Relaxed structures: Fd-3m Bi2Ir2O7(111) on Imm2 Cu2SnTe3(101)

1 cell of Bi2Ir2O7(111) on 1 of Cu2SnTe3(101), with [1-10] along [10-1]; the film is strained by +2.3% and +2.1% in the plane and −1.6% along its normal. The learned potential PET-MAD placed the film on the substrate, for up to three pairs of terminations. DFT then relaxed up to 6 Å on each side of the interface, with the rest of the substrate held and the rest of the film rigid, and the same atoms of each slab alone.

The interface (8 Bi, 8 Cu, 8 Ir, 28 O, 4 Sn and 12 Te atoms), relaxed in r2SCAN+rVV10:
68
Lattice="7.4419 0 0 -3.7209 6.4596 0 0 0 38.4" pbc="T T F"
Te 3.774 2.288 7.233
Te 0.053 4.161 7.232
Te 3.505 6.458 7.24
Sn -1.279 6.457 8.005
Cu 6.175 2.157 8.147
Cu 2.454 4.296 8.143
Te -1.174 2.322 10.718
Te 2.547 4.136 10.713
Te 2.288 0.002 10.905
Sn 5.033 0 11.589
Cu 1.179 2.2 11.684
Cu 4.9 4.259 11.684
Te 1.366 2.326 14.23
Te -2.355 4.134 14.23
Te 4.915 0.009 14.425
Cu 0.035 4.285 15.132
Cu 3.735 2.184 15.162
Sn -3.505 6.459 15.467
Te 3.606 2.197 17.736
Te 0.041 4.109 17.682
Cu 6.083 2.094 18.206
Te 3.433 6.36 18.831
Sn -1.148 6.338 18.957
Cu 2.198 3.951 19.064
O 2.636 4.153 20.97
O -0.311 4.127 21.145
O 4.925 0.352 21.19
Bi 5.095 2.641 21.172
Ir 3.055 6.08 21.436
Ir 1.193 2.937 21.522
Ir -0.666 6.083 21.465
O -0.336 1.596 21.883
O 2.711 1.596 21.877
O -2.526 5.417 21.878
O 4.94 2.799 23.297
O 1.208 3.146 23.442
O 2.748 5.837 23.425
O -0.343 5.851 23.471
Bi -2.501 4.952 24.23
Bi -0.689 1.677 24.34
Bi 3.078 1.706 24.268
Ir 1.209 4.938 24.366
O 1.208 0.645 24.912
O 4.975 0.231 25.313
O 2.726 4.023 25.302
O -0.317 4.056 25.312
O -0.98 1.903 26.776
O 3.415 1.89 26.775
O -2.516 4.542 26.782
Ir 4.94 0.622 27.24
Ir -0.649 3.86 27.243
Ir 3.071 3.85 27.241
Bi 1.203 0.624 27.339
O 1.2 3.169 27.736
O -0.302 5.819 27.736
O 2.739 5.8 27.732
O 4.882 1.042 29.164
O -0.989 3.605 29.167
O 3.458 3.686 29.163
O 1.212 0.623 29.519
Bi 0.885 2.83 30.244
Ir 4.931 2.775 30.219
Bi 3.191 5.69 30.248
Bi -0.437 6.265 30.238
O 1.213 4.924 30.903
O 3.501 1.87 31.114
O -1.014 1.992 31.118
O 4.851 4.46 31.128

The strained slab of Fd-3m Bi2Ir2O7(111) alone (8 Bi, 8 Ir and 28 O atoms), relaxed in r2SCAN+rVV10:
44
Lattice="7.4419 0 0 -3.7209 6.4596 0 0 0 24" pbc="T T F"
O 4.942 0.189 7.026
O -0.264 4.053 7.032
O 2.72 4.065 7.025
Bi 4.954 2.739 7.155
Ir 1.233 2.849 7.463
Ir -0.572 5.952 7.466
Ir 3.019 5.963 7.463
O -0.347 1.529 7.814
O 2.796 1.516 7.816
O -2.501 5.267 7.828
O 4.946 2.769 9.24
O 1.227 3.111 9.362
O -0.341 5.825 9.364
O 2.789 5.826 9.361
Bi -0.65 1.691 10.246
Bi 3.093 1.705 10.249
Bi -2.485 4.909 10.236
Ir 1.225 4.92 10.259
O 1.228 0.611 10.828
O 4.971 0.229 11.214
O 2.738 4.014 11.217
O -0.314 4.053 11.216
O -0.973 1.893 12.7
O 3.423 1.881 12.7
O -2.508 4.532 12.707
Ir 4.948 0.613 13.164
Ir 3.079 3.841 13.165
Ir -0.641 3.851 13.168
Bi 1.211 0.615 13.263
O 1.208 3.159 13.66
O -0.294 5.81 13.661
O 2.746 5.791 13.656
O 4.89 1.033 15.089
O -0.981 3.596 15.092
O 3.466 3.677 15.087
O 1.219 0.614 15.444
Ir 4.939 2.766 16.144
Bi 0.892 2.821 16.168
Bi 3.199 5.681 16.172
Bi -0.429 6.256 16.163
O 1.221 4.915 16.828
O 3.509 1.861 17.038
O -1.006 1.982 17.043
O 4.859 4.451 17.052

The interface (8 Bi, 8 Cu, 8 Ir, 28 O, 4 Sn and 12 Te atoms), relaxed in r2SCAN+rVV10:
68
Lattice="7.4419 0 0 -3.7209 6.4596 0 0 0 38.4" pbc="T T F"
Te 3.774 2.288 7.395
Te 0.053 4.161 7.394
Te 3.505 6.458 7.402
Sn -1.279 6.457 8.167
Cu 6.175 2.157 8.309
Cu 2.454 4.296 8.305
Te -1.174 2.322 10.88
Te 2.547 4.136 10.875
Te 2.288 0.002 11.067
Sn 5.033 0 11.751
Cu 1.179 2.2 11.846
Cu 4.9 4.259 11.846
Te 1.366 2.326 14.392
Te -2.355 4.134 14.392
Te 1.104 6.378 14.607
Cu 3.758 2.14 15.219
Sn 0.148 0.01 15.38
Cu -0.022 4.19 15.461
Te 3.913 2.273 17.723
Te -0.003 4.042 18.012
Te 3.655 6.458 18.22
Cu 2.468 4.233 18.263
Cu 6.094 2.088 19.032
Sn 2.828 0.121 19.106
O 2.422 1.568 20.644
O 0.237 5.871 20.715
O 5.478 1.949 20.882
O 4.013 5.344 21.168
Ir 3.966 1.037 21.817
Bi 2.08 4.501 21.849
Bi 0.455 0.969 21.881
Bi -1.775 4.049 21.864
O 0.308 3.207 22.585
O 5.486 0.105 22.801
O 2.446 0.19 22.803
O 3.923 2.846 22.777
O 0.273 0.65 24.249
O -1.933 4.45 24.244
O 2.465 4.484 24.218
Bi 0.233 3.189 24.738
Ir 3.978 3.19 24.744
Ir -1.578 6.427 24.745
Ir 2.121 6.428 24.751
O 2.464 1.914 25.216
O 5.502 1.925 25.192
O 0.273 5.74 25.211
O 3.981 3.564 26.713
O -1.908 6.24 26.712
O 2.451 6.226 26.713
O 0.251 3.183 27.116
Bi 2.162 2.1 27.644
Bi 5.823 2.095 27.728
Ir 3.994 5.346 27.689
Bi 0.271 5.375 27.67
O 0.28 0.682 28.6
O 2.448 4.443 28.609
O -1.889 4.452 28.598
O 3.95 1.02 28.726
O -1.275 2.299 30.102
O 1.858 2.273 30.197
O 0.273 5.026 30.179
Ir 0.238 0.974 30.503
Ir -1.642 4.275 30.499
Ir 2.225 4.334 30.522
Bi 3.735 0.961 30.818
O -1.952 6.21 30.934
O 4 3.624 30.955
O 2.529 6.198 30.994

The strained slab of Fd-3m Bi2Ir2O7(111) alone (8 Bi, 8 Ir and 28 O atoms), relaxed in r2SCAN+rVV10:
44
Lattice="7.4419 0 0 -3.7209 6.4596 0 0 0 24" pbc="T T F"
O 5.47 1.783 6.923
O 2.578 1.933 6.945
O 0.19 5.814 6.935
O 3.97 5.33 7.223
Bi -0.082 0.977 7.821
Bi -1.474 4.574 7.822
Ir 3.979 1.027 7.871
Bi 2.337 3.999 7.868
O 0.241 3.172 8.631
O 2.495 0.11 8.893
O 5.515 0.181 8.895
O 3.962 2.783 8.891
O 0.255 0.633 10.329
O 2.48 4.447 10.334
O -1.922 4.461 10.333
Bi 0.209 3.153 10.759
Ir 3.995 3.18 10.821
Ir -1.592 6.412 10.819
Ir 2.125 6.405 10.821
O 2.486 1.902 11.293
O 5.511 1.896 11.258
O 0.256 5.734 11.285
O 3.973 3.554 12.779
O -1.916 6.231 12.778
O 2.444 6.217 12.78
O 0.244 3.173 13.183
Bi 2.155 2.091 13.711
Bi 0.264 5.365 13.737
Bi 5.816 2.085 13.795
Ir 3.986 5.336 13.755
O 0.272 0.673 14.667
O -1.896 4.442 14.665
O 2.441 4.434 14.675
O 3.942 1.01 14.792
O -1.282 2.289 16.169
O 0.265 5.017 16.246
O 1.85 2.263 16.264
Ir 0.231 0.964 16.57
Ir -1.649 4.265 16.566
Ir 2.218 4.324 16.589
Bi 3.728 0.951 16.885
O 3.992 3.615 17.022
O -1.96 6.201 17.001
O 2.522 6.189 17.061
